Relaxed point defects in PbSbO2I (Cmcm)

Each is one defect in a periodic cell, named by the atoms that it adds and removes. Nearby atoms may have rearranged, and its site needn't be the most stable one. Unless it was free, the lattice is the bulk crystal's, which may come from another functional.

One O vacancy (I12O23Pb12Sb12, charge +2), loosely relaxed in r2SCAN:
59
Lattice="0 0 -11.131 8.7035 -6.8801 -5.5655 -8.7035 -6.8801 -5.5655" pbc="T T T"
Pb -0.167 -12.259 -20.748
I -0.029 -10.443 -18.083
O 7.094 -6.862 -16.67
I 2.904 -10.303 -15.356
Pb -0.019 -12.388 -15.283
I -2.929 -10.121 -15.305
Sb -0.009 -7.827 -15.309
Sb 5.793 -7.815 -15.299
Pb -2.839 -5.47 -15.261
Pb 2.895 -5.497 -15.277
Sb -5.71 -7.997 -15.095
O -7.048 -6.909 -13.964
O -4.456 -7.012 -13.867
O 1.289 -6.9 -13.897
O -1.271 -6.817 -13.943
O 4.509 -6.846 -13.933
O 7.07 -6.828 -13.894
I -2.852 -3.475 -12.564
I 0.016 -10.46 -12.527
Pb -2.799 -8.319 -12.489
Pb 2.902 -8.284 -12.514
Sb -5.773 -5.947 -12.504
Sb 0.049 -5.906 -12.523
Sb 5.752 -5.892 -12.497
I 2.894 -3.526 -12.542
O -1.217 -6.899 -11.154
O 4.475 -6.9 -11.157
O -7.057 -6.909 -11.145
O -4.488 -6.854 -11.112
O 1.337 -6.856 -11.122
O 7.033 -6.845 -11.103
Sb 5.76 -7.862 -9.767
Sb 0.066 -7.846 -9.754
Pb -2.8 -5.451 -9.784
Pb 2.904 -5.465 -9.756
I -2.847 -10.28 -9.714
I 2.895 -10.213 -9.724
Sb -5.753 -7.82 -9.749
I 0.011 -3.331 -9.734
O -1.255 -6.907 -8.367
O 4.526 -6.863 -8.382
O -4.414 -6.784 -8.354
O 7.086 -6.973 -8.315
O 1.303 -6.875 -8.34
O -7.006 -6.826 -8.329
Sb -5.68 -5.742 -7.181
Pb -2.793 -8.307 -7.043
Pb 2.907 -8.247 -6.992
Sb 0 -5.919 -6.966
Sb 5.811 -5.939 -6.963
I -2.921 -3.589 -6.958
Pb -0.025 -1.382 -6.97
I 2.909 -3.448 -6.923
O -1.321 -6.886 -5.588
O 1.246 -6.855 -5.554
O 4.534 -6.891 -5.59
O -5.166 -6.825 -5.532
I -0.022 -3.318 -4.168
Pb -0.177 -1.537 -1.494

One O vacancy (I12O23Pb12Sb12, charge +1, atomic moments summing to 0.5 μB), loosely relaxed in r2SCAN:
59
Lattice="0 0 -11.131 8.7035 -6.8801 -5.5655 -8.7035 -6.8801 -5.5655" pbc="T T T"
Pb -0.075 -12.315 -20.826
I -0.011 -10.463 -18.09
O 7.06 -6.858 -16.675
O -4.586 -6.857 -16.633
Pb 0.002 -12.388 -15.316
I 2.896 -10.318 -15.314
I -2.944 -10.114 -15.31
Sb 0.008 -7.833 -15.308
Sb 5.788 -7.825 -15.302
Pb -2.872 -5.482 -15.297
Pb 2.901 -5.481 -15.296
Sb -5.711 -7.893 -15.198
O -7.05 -6.858 -13.972
O -4.482 -6.995 -13.855
O -1.262 -6.86 -13.929
O 1.298 -6.883 -13.911
O 4.509 -6.842 -13.939
O 7.074 -6.846 -13.907
I -0.02 -10.4 -12.536
Pb -2.826 -8.31 -12.471
Pb 2.895 -8.285 -12.519
Sb -5.773 -5.918 -12.511
Sb 0.023 -5.913 -12.528
Sb 5.775 -5.906 -12.509
I -2.869 -3.46 -12.524
I 2.894 -3.505 -12.537
O -7.063 -6.906 -11.186
O 4.493 -6.907 -11.157
O -1.251 -6.879 -11.142
O 1.306 -6.864 -11.125
O 7.056 -6.861 -11.115
O -4.499 -6.842 -11.104
Sb 5.78 -7.855 -9.756
Sb -5.776 -7.844 -9.763
Pb 2.892 -5.484 -9.76
Pb -2.873 -5.444 -9.752
I -2.865 -10.291 -9.727
I 2.886 -10.232 -9.734
Sb 0.019 -7.828 -9.739
I -0.014 -3.369 -9.731
O -7.085 -6.879 -8.433
O -1.268 -6.861 -8.359
O 4.515 -6.872 -8.377
O 1.292 -6.88 -8.336
O 7.081 -6.942 -8.318
O -4.524 -6.842 -8.317
Pb -2.878 -8.256 -6.98
Pb 2.902 -8.267 -6.968
Sb -5.823 -5.951 -6.987
Sb 0.004 -5.911 -6.961
Sb 5.792 -5.933 -6.967
I 2.892 -3.432 -6.979
Pb -0.014 -1.392 -6.986
I -2.924 -3.571 -6.943
O -1.288 -6.879 -5.574
O 1.275 -6.855 -5.557
O 4.51 -6.896 -5.59
I -0.002 -3.287 -4.178
Pb -0.064 -1.425 -1.446

One I vacancy (I11O24Pb12Sb12, charge +1), loosely relaxed in r2SCAN:
59
Lattice="0 0 -11.131 8.7035 -6.8801 -5.5655 -8.7035 -6.8801 -5.5655" pbc="T T T"
Pb -0.004 -12.315 -20.876
I 0.001 -10.389 -18.106
O 1.276 -6.872 -16.679
Pb 0.001 -12.307 -15.314
I -2.918 -10.247 -15.311
I 2.928 -10.245 -15.303
Sb -0.005 -7.856 -15.31
Sb -5.802 -7.8 -15.31
Sb 5.793 -7.797 -15.315
Pb -2.889 -5.471 -15.314
Pb 2.891 -5.472 -15.31
O -4.517 -6.871 -13.916
O -1.284 -6.872 -13.942
O 1.273 -6.915 -13.892
O -7.076 -6.807 -13.944
O 4.515 -6.849 -13.939
O 7.08 -6.85 -13.915
I 0.006 -10.394 -12.521
Pb -2.905 -8.297 -12.537
Pb 2.902 -8.296 -12.538
Sb -0.005 -5.956 -12.518
Sb -5.804 -5.901 -12.532
Sb 5.808 -5.908 -12.535
I -2.801 -3.516 -12.441
I 2.797 -3.526 -12.436
O -7.109 -6.891 -11.163
O -1.282 -6.948 -11.159
O -4.55 -6.887 -11.122
O 1.278 -6.893 -11.105
O 4.559 -6.916 -11.141
O 7.125 -6.869 -11.146
I -2.965 -10.235 -9.745
I 2.966 -10.227 -9.743
Sb 0.002 -7.886 -9.742
Sb 5.852 -7.855 -9.746
Sb -5.838 -7.848 -9.746
Pb -2.965 -5.575 -9.745
Pb 2.974 -5.574 -9.745
O -7.11 -6.863 -8.352
O -1.278 -6.898 -8.384
O 4.563 -6.901 -8.369
O -4.546 -6.908 -8.346
O 1.284 -6.947 -8.329
O 7.127 -6.887 -8.335
I -2.796 -3.509 -7.055
I 2.8 -3.526 -7.062
Pb -2.901 -8.297 -6.953
Sb 0.005 -5.959 -6.972
Sb -5.802 -5.899 -6.961
Sb 5.803 -5.903 -6.965
Pb 2.903 -8.298 -6.948
Pb 0.003 -1.33 -6.904
O -4.518 -6.85 -5.552
O -1.281 -6.913 -5.597
O 4.512 -6.865 -5.575
O -7.078 -6.841 -5.583
O 7.072 -6.819 -5.561
I 0.007 -3.311 -4.191
Pb 0.005 -1.332 -1.457

One I vacancy (I11O24Pb12Sb12, charge -1), loosely relaxed in r2SCAN:
59
Lattice="0 0 -11.131 8.7035 -6.8801 -5.5655 -8.7035 -6.8801 -5.5655" pbc="T T T"
Pb 0.03 -12.248 -20.885
I -0.001 -10.412 -18.073
O 1.283 -6.82 -16.644
Pb -0.005 -12.539 -15.318
I -2.916 -10.212 -15.335
I 2.921 -10.192 -15.286
Sb -5.782 -7.775 -15.312
Sb -0.002 -7.817 -15.309
Sb 5.821 -7.799 -15.316
Pb -2.832 -5.403 -15.318
Pb 2.879 -5.426 -15.313
O -1.288 -6.812 -13.981
O -4.504 -6.866 -13.893
O 4.486 -6.867 -13.885
O -7.071 -6.777 -13.944
O 7.048 -6.832 -13.926
O 1.263 -6.917 -13.841
I -0.002 -10.414 -12.561
Pb -2.927 -8.268 -12.536
Pb 2.927 -8.267 -12.543
Sb -5.801 -5.91 -12.49
Sb -0.015 -5.923 -12.515
Sb 5.784 -5.911 -12.489
I -2.849 -3.533 -12.485
I 2.833 -3.515 -12.447
Pb -0.001 -1.661 -11.707
O -1.281 -6.963 -11.207
O -7.006 -6.888 -11.135
O -4.459 -6.883 -11.127
O 4.452 -6.876 -11.122
O 6.992 -6.841 -11.105
O 1.255 -6.817 -11.049
I -2.93 -10.245 -9.757
Sb -5.814 -7.849 -9.755
I 2.932 -10.261 -9.735
Sb 0.005 -7.857 -9.745
Sb 5.813 -7.843 -9.743
Pb -2.949 -5.529 -9.744
Pb 2.953 -5.523 -9.742
O -4.447 -6.882 -8.36
O 4.462 -6.89 -8.356
O 7.002 -6.857 -8.386
O -6.992 -6.832 -8.404
O -1.255 -6.835 -8.436
O 1.289 -6.964 -8.285
Pb -0.001 -1.643 -7.762
Pb -2.922 -8.262 -6.954
Sb -5.788 -5.909 -7.01
Sb 0.024 -5.927 -6.974
Sb 5.793 -5.91 -7.004
I -2.834 -3.502 -7.032
I 2.854 -3.538 -7.008
Pb 2.937 -8.273 -6.945
O -4.496 -6.874 -5.597
O -1.27 -6.897 -5.64
O -7.06 -6.812 -5.576
O 4.487 -6.844 -5.59
O 7.057 -6.806 -5.561
I 0.004 -3.44 -4.186

One Pb vacancy (I12O24Pb11Sb12, charge -2), loosely relaxed in r2SCAN:
59
Lattice="0 0 -11.131 8.7035 -6.8801 -5.5655 -8.7035 -6.8801 -5.5655" pbc="T T T"
I -0.002 -10.333 -18.155
O -6.956 -7.077 -16.795
O 6.973 -7.016 -16.749
Pb -0.002 -12.298 -15.308
I -2.889 -10.262 -15.305
I 2.891 -10.263 -15.309
Sb -5.73 -7.867 -15.314
Sb 5.742 -7.86 -15.302
Sb -0.001 -7.836 -15.309
Pb -2.911 -5.466 -15.308
Pb 2.913 -5.463 -15.311
O 4.446 -6.818 -13.953
O -6.963 -7.032 -13.866
O -1.279 -6.856 -13.939
O 1.281 -6.893 -13.898
O -4.436 -6.847 -13.923
O 6.967 -7.053 -13.829
Sb -5.82 -5.93 -12.579
Sb 5.822 -5.935 -12.566
I 0.004 -10.325 -12.457
Pb -2.886 -8.283 -12.528
Pb 2.89 -8.281 -12.528
Sb 0.002 -5.926 -12.531
I 2.9 -3.58 -12.505
I -2.905 -3.549 -12.504
O -1.284 -6.899 -11.153
O 4.565 -6.9 -11.161
O -4.573 -6.868 -11.137
O 1.284 -6.864 -11.118
O -7.127 -6.82 -11.14
O 7.117 -6.794 -11.102
I -2.938 -10.136 -9.744
I 2.939 -10.131 -9.741
Sb -0.001 -7.862 -9.743
Sb -5.882 -7.798 -9.746
Sb 5.878 -7.803 -9.74
Pb -2.933 -5.523 -9.743
Pb 2.931 -5.527 -9.741
I 0.002 -3.375 -9.738
O -1.286 -6.867 -8.368
O -7.123 -6.788 -8.386
O -4.57 -6.9 -8.32
O 1.281 -6.899 -8.331
O 4.569 -6.871 -8.35
O 7.122 -6.828 -8.344
Pb 0.009 -1.31 -7.065
Pb -2.889 -8.282 -6.955
Pb 2.886 -8.282 -6.953
Sb -0.003 -5.925 -6.955
I -2.904 -3.572 -6.989
I 2.896 -3.561 -6.983
Sb -5.825 -5.937 -6.918
Sb 5.823 -5.927 -6.914
O -1.284 -6.891 -5.583
O 4.445 -6.845 -5.561
O 1.278 -6.854 -5.55
O -4.441 -6.818 -5.532
I 0.008 -3.351 -4.176
Pb -0.014 -1.316 -1.289

One Sb vacancy (I12O24Pb12Sb11, charge -3), relaxed in r2SCAN:
59
Lattice="0 0 -11.131 8.7035 -6.8801 -5.5655 -8.7035 -6.8801 -5.5655" pbc="T T T"
Pb -0.001 -12.379 -20.872
I -0.001 -10.461 -18.121
O -1.266 -6.928 -16.646
O 1.279 -6.913 -16.641
Pb -0.003 -12.326 -15.306
I -2.886 -10.321 -15.306
I 2.889 -10.321 -15.309
Sb 0.009 -7.891 -15.308
Sb -5.735 -7.823 -15.303
Sb 5.736 -7.821 -15.311
Pb -2.819 -5.525 -15.305
Pb 2.821 -5.523 -15.311
O -1.267 -6.92 -13.973
O 1.278 -6.924 -13.97
O 4.477 -6.832 -13.95
O -7.038 -6.868 -13.93
O -4.467 -6.876 -13.898
O 7.043 -6.907 -13.894
I 0.001 -10.46 -12.49
Pb -2.779 -8.239 -12.465
Pb 2.779 -8.246 -12.469
Sb -5.759 -5.933 -12.506
Sb 0.001 -5.942 -12.47
Sb 5.762 -5.934 -12.512
I -2.882 -3.437 -12.549
I 2.886 -3.435 -12.537
O -1.433 -6.776 -11.324
O 1.43 -6.785 -11.327
O 4.532 -6.956 -11.169
O -7.093 -6.879 -11.144
O -4.528 -6.906 -11.116
O 7.094 -6.849 -11.112
I -2.885 -10.284 -9.74
I 2.888 -10.282 -9.741
Sb 5.794 -7.85 -9.746
Sb -5.798 -7.845 -9.738
Pb -2.633 -5.592 -9.749
Pb 2.62 -5.61 -9.737
I 0.003 -3.337 -9.743
O 4.523 -6.909 -8.37
O -7.096 -6.847 -8.37
O -4.535 -6.95 -8.316
O 7.089 -6.884 -8.336
O -1.447 -6.761 -8.154
O 1.414 -6.792 -8.16
Pb -2.778 -8.239 -7.017
Pb 2.774 -8.243 -7.014
Sb -5.763 -5.932 -6.97
Sb -0.005 -5.937 -7.014
Sb 5.757 -5.934 -6.979
I -2.885 -3.441 -6.937
I 2.885 -3.441 -6.944
Pb -0.001 -1.379 -6.929
O -7.04 -6.908 -5.587
O 4.469 -6.877 -5.583
O 7.04 -6.866 -5.554
O -4.473 -6.834 -5.536
I 0 -3.271 -4.174
Pb 0 -1.379 -1.42

One Sb vacancy (I12O24Pb12Sb11, charge -2, atomic moments summing to 0.8 μB), loosely relaxed in r2SCAN:
59
Lattice="0 0 -11.131 8.7035 -6.8801 -5.5655 -8.7035 -6.8801 -5.5655" pbc="T T T"
Pb 0 -12.368 -20.87
I 0 -10.424 -18.115
O -1.245 -6.913 -16.644
O 1.276 -6.93 -16.647
Pb -0.001 -12.33 -15.307
I -2.885 -10.277 -15.305
I 2.879 -10.295 -15.312
Sb 0.006 -7.852 -15.309
Sb -5.74 -7.817 -15.301
Sb 5.742 -7.819 -15.312
Pb -2.859 -5.496 -15.303
Pb 2.855 -5.5 -15.314
O -1.258 -6.932 -13.964
O 1.262 -6.919 -13.979
O 4.475 -6.831 -13.951
O -7.042 -6.864 -13.931
O -4.47 -6.868 -13.896
O 7.045 -6.904 -13.894
I -0.006 -10.428 -12.489
Pb 2.796 -8.254 -12.467
Sb -0.014 -5.968 -12.47
Sb -5.77 -5.932 -12.501
Sb 5.768 -5.938 -12.51
I -2.882 -3.455 -12.542
I 2.884 -3.458 -12.535
Pb -2.815 -8.248 -12.45
O -1.452 -6.769 -11.332
O 1.426 -6.779 -11.344
O 4.54 -6.967 -11.172
O -7.103 -6.884 -11.145
O -4.538 -6.911 -11.114
O 7.103 -6.855 -11.115
I -2.888 -10.282 -9.733
I 2.891 -10.279 -9.745
Sb -5.809 -7.85 -9.736
Sb 5.806 -7.856 -9.746
Pb -2.654 -5.582 -9.742
Pb 2.635 -5.61 -9.745
I 0.003 -3.389 -9.743
O 4.534 -6.915 -8.37
O -7.105 -6.849 -8.37
O -4.543 -6.959 -8.31
O 7.1 -6.884 -8.337
O 1.43 -6.804 -8.158
O -1.443 -6.748 -8.142
Pb 2.816 -8.259 -7.027
Pb -2.795 -8.239 -7.023
Sb 0.017 -5.966 -7.019
Sb -5.771 -5.933 -6.971
Sb 5.767 -5.934 -6.982
I -2.88 -3.453 -6.929
I 2.894 -3.465 -6.95
Pb -0.005 -1.384 -6.932
O -7.044 -6.903 -5.588
O 4.471 -6.871 -5.583
O 7.044 -6.863 -5.552
O -4.474 -6.823 -5.53
I 0.009 -3.295 -4.183
Pb 0.001 -1.38 -1.419

One interstitial O atom (I12O25Pb12Sb12, charge -2), loosely relaxed in r2SCAN:
61
Lattice="0 0 -11.131 8.7035 -6.8801 -5.5655 -8.7035 -6.8801 -5.5655" pbc="T T T"
Pb -0.078 -12.391 -20.884
I -0.129 -10.409 -18.049
O 4.515 -6.978 -16.655
O 7.073 -6.953 -16.637
Pb -0.491 -12.363 -15.294
I 2.856 -10.333 -15.298
I -2.904 -9.573 -15.313
Sb 5.803 -7.944 -15.309
Sb -5.842 -7.753 -15.31
Sb 0.03 -7.758 -15.303
Pb -2.906 -5.475 -15.31
Pb 2.979 -5.517 -15.305
O 4.529 -6.954 -13.981
O 7.087 -6.973 -13.963
O -7.146 -6.782 -13.957
O -4.587 -6.821 -13.87
O -1.216 -6.774 -13.92
O 1.343 -6.841 -13.892
I -0.124 -10.382 -12.566
I -2.901 -3.573 -12.573
Pb 2.847 -8.342 -12.541
Sb 5.808 -6.068 -12.529
Sb -5.879 -5.864 -12.503
Sb 0.083 -5.862 -12.496
I 3.021 -3.514 -12.49
Pb -2.902 -8.136 -12.448
O 4.436 -7.131 -11.34
O 7.195 -7.114 -11.327
O -7.08 -6.956 -11.207
O 1.303 -6.89 -11.134
O -4.542 -6.75 -11.095
O -1.247 -6.794 -11.139
Pb 3.39 -5.484 -9.759
I -2.902 -10.218 -9.742
I 2.835 -10.247 -9.736
Sb -5.819 -7.782 -9.748
Sb 0.025 -7.775 -9.734
Sb 5.806 -7.758 -9.745
O 5.813 -5.72 -9.732
Pb -2.899 -5.383 -9.742
I 0.063 -3.476 -9.749
O -7.101 -6.9 -8.353
O -1.256 -6.756 -8.385
O 1.285 -6.934 -8.285
O -4.55 -6.794 -8.34
O 4.414 -7.119 -8.16
O 7.172 -7.142 -8.14
Pb -2.895 -8.134 -7.039
Sb 5.797 -6.062 -6.966
Sb -5.887 -5.864 -6.994
Sb 0.075 -5.861 -6.979
I 3.017 -3.549 -6.994
Pb 0.048 -1.455 -6.991
Pb 2.849 -8.334 -6.932
I -2.906 -3.575 -6.913
O -7.153 -6.838 -5.592
O -4.597 -6.769 -5.562
O -1.222 -6.819 -5.606
O 1.335 -6.789 -5.532
I 0.054 -3.364 -4.176
Pb 0.054 -1.468 -1.375

One interstitial I atom (I13O24Pb12Sb12, charge +1), loosely relaxed in r2SCAN:
61
Lattice="0 0 -11.131 8.7035 -6.8801 -5.5655 -8.7035 -6.8801 -5.5655" pbc="T T T"
Pb 0.006 -12.318 -20.874
I 0.001 -10.407 -18.126
O 1.315 -7.088 -16.691
O -1.252 -7.035 -16.668
Pb 2.805 -5.518 -15.386
Pb 0.005 -12.128 -15.306
I -2.947 -10.264 -15.338
I 2.964 -10.261 -15.282
Sb 0.006 -8.034 -15.308
Sb -5.714 -7.725 -15.302
Sb 5.713 -7.704 -15.316
Pb -2.799 -5.542 -15.223
O -1.304 -7.084 -13.926
O 1.257 -7.018 -13.948
O -7.003 -6.765 -13.908
O -4.437 -6.81 -13.897
O 7.034 -6.83 -13.886
O 4.453 -6.747 -13.938
I 3.111 -3.493 -12.747
Sb -0.055 -6.091 -12.57
I 0.006 -10.411 -12.477
Pb -2.951 -8.41 -12.548
Pb 2.892 -8.278 -12.548
Sb 5.788 -5.853 -12.526
Sb -5.719 -5.83 -12.53
I -2.784 -3.521 -12.432
O -4.543 -6.938 -11.167
O 4.583 -6.932 -11.162
O -1.319 -7.009 -11.139
O 1.246 -6.97 -11.147
O -7.067 -6.689 -11.107
O 7.131 -6.741 -11.092
I 0.935 -3.407 -10.663
I -2.9 -10.241 -9.792
Pb -2.983 -5.701 -9.823
I 2.905 -10.232 -9.71
Sb 0.001 -7.951 -9.743
Sb -5.89 -7.794 -9.744
Sb 5.894 -7.779 -9.739
Pb 2.977 -5.682 -9.682
I -1.009 -3.419 -8.756
O -7.122 -6.763 -8.38
O 7.078 -6.705 -8.352
O -1.245 -6.976 -8.345
O 1.324 -7.011 -8.349
O -4.576 -6.934 -8.34
O 4.554 -6.901 -8.338
I 2.78 -3.521 -7.064
Sb -5.787 -5.871 -6.957
Sb 5.735 -5.816 -6.953
Pb 2.96 -8.396 -6.937
Pb -2.897 -8.295 -6.944
Sb 0.058 -6.107 -6.914
Pb 0.083 -1.133 -6.789
I -3.173 -3.488 -6.693
O -7.035 -6.828 -5.578
O -4.454 -6.778 -5.561
O 4.438 -6.795 -5.601
O 7.01 -6.75 -5.563
I -0.004 -3.3 -4.185
Pb -0.068 -1.154 -1.56

One interstitial I atom (I13O24Pb12Sb12, charge -1), loosely relaxed in r2SCAN:
61
Lattice="0 0 -11.131 8.7035 -6.8801 -5.5655 -8.7035 -6.8801 -5.5655" pbc="T T T"
Pb 0.01 -12.353 -20.887
I 0.005 -10.441 -18.143
O -1.281 -7.11 -16.66
O 1.292 -7.082 -16.631
Pb 0.014 -12.118 -15.305
I 2.984 -10.275 -15.311
I -2.958 -10.248 -15.299
Sb 0.005 -8.062 -15.298
Sb -5.658 -7.61 -15.318
Sb 5.656 -7.594 -15.29
Pb -2.734 -5.489 -15.302
Pb 2.747 -5.476 -15.323
O -1.268 -7.052 -13.974
O 1.303 -7.112 -13.944
O -4.321 -6.71 -13.896
O -6.856 -6.589 -13.913
O 4.345 -6.638 -13.92
O 6.884 -6.669 -13.8
Pb -2.939 -8.34 -12.551
Sb 0.034 -6.149 -12.565
I 0.016 -10.438 -12.463
Pb 2.965 -8.356 -12.545
Sb -5.637 -5.751 -12.518
Sb 5.665 -5.755 -12.473
I -2.662 -3.471 -12.405
I 2.703 -3.448 -12.398
O -1.275 -7.164 -11.249
O 1.37 -7.141 -11.214
O 4.553 -6.963 -11.165
O -4.5 -6.902 -11.146
O -7.03 -6.662 -11.147
O 7.068 -6.626 -11.057
Sb -5.856 -7.736 -9.768
Pb 2.955 -5.643 -9.754
I -0.013 -1.651 -9.765
I -3.045 -10.213 -9.733
I 3.054 -10.203 -9.747
Sb 0.025 -7.974 -9.735
Sb 5.904 -7.754 -9.716
Pb -2.904 -5.622 -9.73
I 0.041 -4.712 -9.736
O -7.024 -6.625 -8.419
O -1.318 -7.139 -8.26
O -4.504 -6.939 -8.327
O 4.539 -6.937 -8.344
O 7.063 -6.679 -8.316
O 1.325 -7.174 -8.219
I -2.665 -3.457 -7.09
I 2.704 -3.439 -7.076
Sb -5.627 -5.757 -6.995
Sb 5.641 -5.752 -6.977
Pb -2.937 -8.358 -6.947
Pb 2.958 -8.356 -6.913
Sb 0.008 -6.157 -6.905
Pb -0.02 -1.123 -6.752
O -6.875 -6.649 -5.667
O -4.333 -6.674 -5.568
O 4.301 -6.704 -5.606
O 6.824 -6.537 -5.53
I 0.017 -3.261 -4.189
Pb 0.086 -1.152 -1.656

One interstitial Pb atom (I12O24Pb13Sb12, charge +4), loosely relaxed in r2SCAN:
61
Lattice="0 0 -11.131 8.7035 -6.8801 -5.5655 -8.7035 -6.8801 -5.5655" pbc="T T T"
Pb -0.434 -12.165 -20.851
I -0.125 -10.388 -18.07
O 1.329 -6.982 -16.726
O 4.438 -6.988 -16.726
Pb -2.51 -5.28 -15.362
Pb -0.079 -12.393 -15.33
I -2.914 -10.258 -15.317
I 2.882 -10.269 -15.33
Sb 0.011 -7.912 -15.328
Sb 5.746 -7.908 -15.329
Sb -5.827 -6.414 -15.329
Pb 2.877 -5.637 -15.329
O 1.318 -6.988 -13.939
O 4.429 -6.97 -13.941
O -1.235 -6.886 -13.939
O 6.981 -6.871 -13.932
O -7.192 -6.543 -13.94
O -4.586 -6.654 -13.826
I -0.12 -10.406 -12.591
Pb 2.872 -8.428 -12.64
I 2.88 -3.484 -12.573
Pb -2.856 -8.212 -12.536
Sb 0.054 -6.006 -12.525
Sb 5.681 -6.004 -12.514
I -2.823 -3.527 -12.495
Sb -5.842 -5.776 -12.286
O -7.115 -6.918 -11.167
O -1.286 -6.943 -11.153
O 1.273 -7.051 -11.144
O 4.464 -7.072 -11.145
O 7.023 -6.929 -11.146
O -4.551 -6.827 -11.073
I 2.885 -10.491 -9.765
I -3.017 -10.192 -9.766
Sb -0.066 -7.973 -9.764
Sb 5.819 -7.968 -9.757
Sb -5.826 -7.879 -9.762
Pb 2.875 -5.88 -9.768
Pb -2.871 -5.519 -9.76
I -0.031 -3.385 -9.773
Pb 2.876 -2.501 -9.759
O -7.102 -6.829 -8.455
O 1.291 -7.07 -8.388
O 4.482 -7.032 -8.395
O -4.538 -6.914 -8.357
O -1.267 -6.934 -8.371
O 7.039 -6.945 -8.362
Sb -5.816 -5.775 -7.24
Pb -2.854 -8.216 -6.983
Sb 0.075 -6.009 -7.01
Sb 5.704 -5.999 -7.001
I -2.817 -3.508 -7.015
I 2.887 -3.504 -6.951
Pb -0.096 -1.34 -6.97
Pb 2.887 -8.426 -6.887
O -7.067 -6.659 -5.7
O -1.224 -6.869 -5.582
O 6.992 -6.876 -5.576
O -4.464 -6.537 -5.592
I 0.071 -3.303 -4.198
Pb -0.089 -1.335 -1.422

One interstitial Pb atom (I12O24Pb13Sb12, charge +2), loosely relaxed in r2SCAN:
61
Lattice="0 0 -11.131 8.7035 -6.8801 -5.5655 -8.7035 -6.8801 -5.5655" pbc="T T T"
Pb 0.029 -12.408 -20.867
I 0.065 -10.473 -18.095
O -1.209 -7.261 -16.727
O -4.588 -7.23 -16.717
O -7.121 -7.01 -16.7
O 1.323 -7.002 -16.686
Pb 0.163 -12.277 -15.31
I -2.9 -10.262 -15.309
I 2.95 -10.271 -15.314
Sb -5.955 -8.103 -15.312
Sb 0.159 -8.107 -15.304
Sb 5.808 -7.796 -15.304
Pb -2.9 -6.354 -15.314
Pb 2.877 -5.535 -15.312
O -4.582 -7.247 -13.891
O -1.212 -7.235 -13.904
O -7.116 -7.003 -13.927
O 1.319 -7.011 -13.911
O 7.083 -6.857 -13.874
O 4.522 -6.81 -13.948
Sb 5.798 -5.787 -12.602
I 0.062 -10.473 -12.502
Pb 2.932 -8.252 -12.546
Sb -5.755 -6.103 -12.549
Sb -0.049 -6.104 -12.545
I 2.831 -3.603 -12.541
Pb -2.903 -8.581 -12.424
I -2.906 -3.481 -12.269
O 4.516 -6.721 -11.179
O -7.055 -6.953 -11.146
O -4.494 -7.029 -11.125
O -1.317 -7.049 -11.135
O 1.244 -6.946 -11.132
O 7.089 -6.641 -11.104
I -2.906 -10.366 -9.741
I 2.746 -10.234 -9.744
Sb -5.809 -7.95 -9.741
Sb -0.003 -7.955 -9.742
Sb 5.799 -7.385 -9.739
Pb -2.905 -5.714 -9.742
Pb 2.735 -5.406 -9.739
I -0.042 -3.388 -9.731
O -1.314 -7.023 -8.364
O -7.056 -6.941 -8.353
O 4.507 -6.642 -8.377
O -4.494 -7.045 -8.348
O 1.247 -6.964 -8.334
O 7.082 -6.721 -8.298
I -2.899 -3.484 -7.201
Pb -2.907 -8.58 -7.063
I 2.827 -3.601 -6.951
Pb -0.021 -1.376 -6.988
Pb 2.924 -8.261 -6.929
Sb -5.761 -6.101 -6.939
Sb -0.047 -6.107 -6.936
Sb 5.805 -5.79 -6.876
O 4.527 -6.866 -5.603
O 7.088 -6.804 -5.53
Pb -2.894 -3.368 -4.17
I 0.167 -3.33 -4.182
Pb -0.03 -1.37 -1.368

One interstitial Pb atom (I12O24Pb13Sb12, charge +3, atomic moments summing to 0.8 μB), loosely relaxed in r2SCAN:
61
Lattice="0 0 -11.131 8.7035 -6.8801 -5.5655 -8.7035 -6.8801 -5.5655" pbc="T T T"
Pb -0.213 -12.164 -20.891
I -0.103 -10.376 -18.093
O 1.287 -6.956 -16.711
O 4.467 -6.977 -16.723
Pb -0.052 -12.328 -15.333
I 2.892 -10.296 -15.33
I -2.816 -10.164 -15.323
Sb -0.038 -7.861 -15.33
Sb 5.787 -7.866 -15.326
Sb -5.829 -7.21 -15.33
Pb 2.877 -5.653 -15.329
Pb -2.738 -5.275 -15.331
O -7.13 -6.555 -13.955
O 1.284 -6.975 -13.935
O 4.464 -6.952 -13.949
O 7.024 -6.857 -13.921
O -1.276 -6.836 -13.942
O -4.552 -6.624 -13.885
I 2.874 -3.388 -12.724
I -0.106 -10.376 -12.566
Pb 2.875 -8.501 -12.622
Pb -2.922 -8.158 -12.52
Sb 0.032 -6.01 -12.531
Sb 5.717 -6.013 -12.527
I -2.838 -3.496 -12.521
Sb -5.831 -5.709 -12.444
O 1.228 -7.111 -11.156
O 4.523 -7.139 -11.165
O -1.315 -6.923 -11.161
O -7.107 -6.788 -11.181
O 7.068 -6.909 -11.143
O -4.546 -6.727 -11.117
I -2.978 -10.184 -9.761
I 2.873 -10.216 -9.764
Sb -0.138 -7.997 -9.765
Sb 5.896 -8.002 -9.759
Sb -5.824 -7.716 -9.764
Pb 2.878 -6.164 -9.768
Pb -2.898 -5.439 -9.759
I -0.111 -3.287 -9.767
Pb 2.888 -3.177 -9.761
O 1.238 -7.132 -8.361
O 4.53 -7.109 -8.378
O -1.306 -6.909 -8.377
O 7.073 -6.931 -8.358
O -7.105 -6.736 -8.409
O -4.545 -6.782 -8.344
Sb -5.831 -5.709 -7.083
Pb -2.914 -8.161 -7.012
Sb 0.04 -6.01 -6.999
Sb 5.726 -6.011 -6.993
I -2.842 -3.489 -6.993
Pb 2.882 -8.499 -6.902
Pb -0.036 -1.289 -6.945
I 2.897 -3.391 -6.801
O -1.271 -6.846 -5.599
O 7.029 -6.842 -5.578
O -7.112 -6.622 -5.636
O -4.534 -6.55 -5.576
I 0.028 -3.299 -4.197
Pb -0.026 -1.287 -1.436
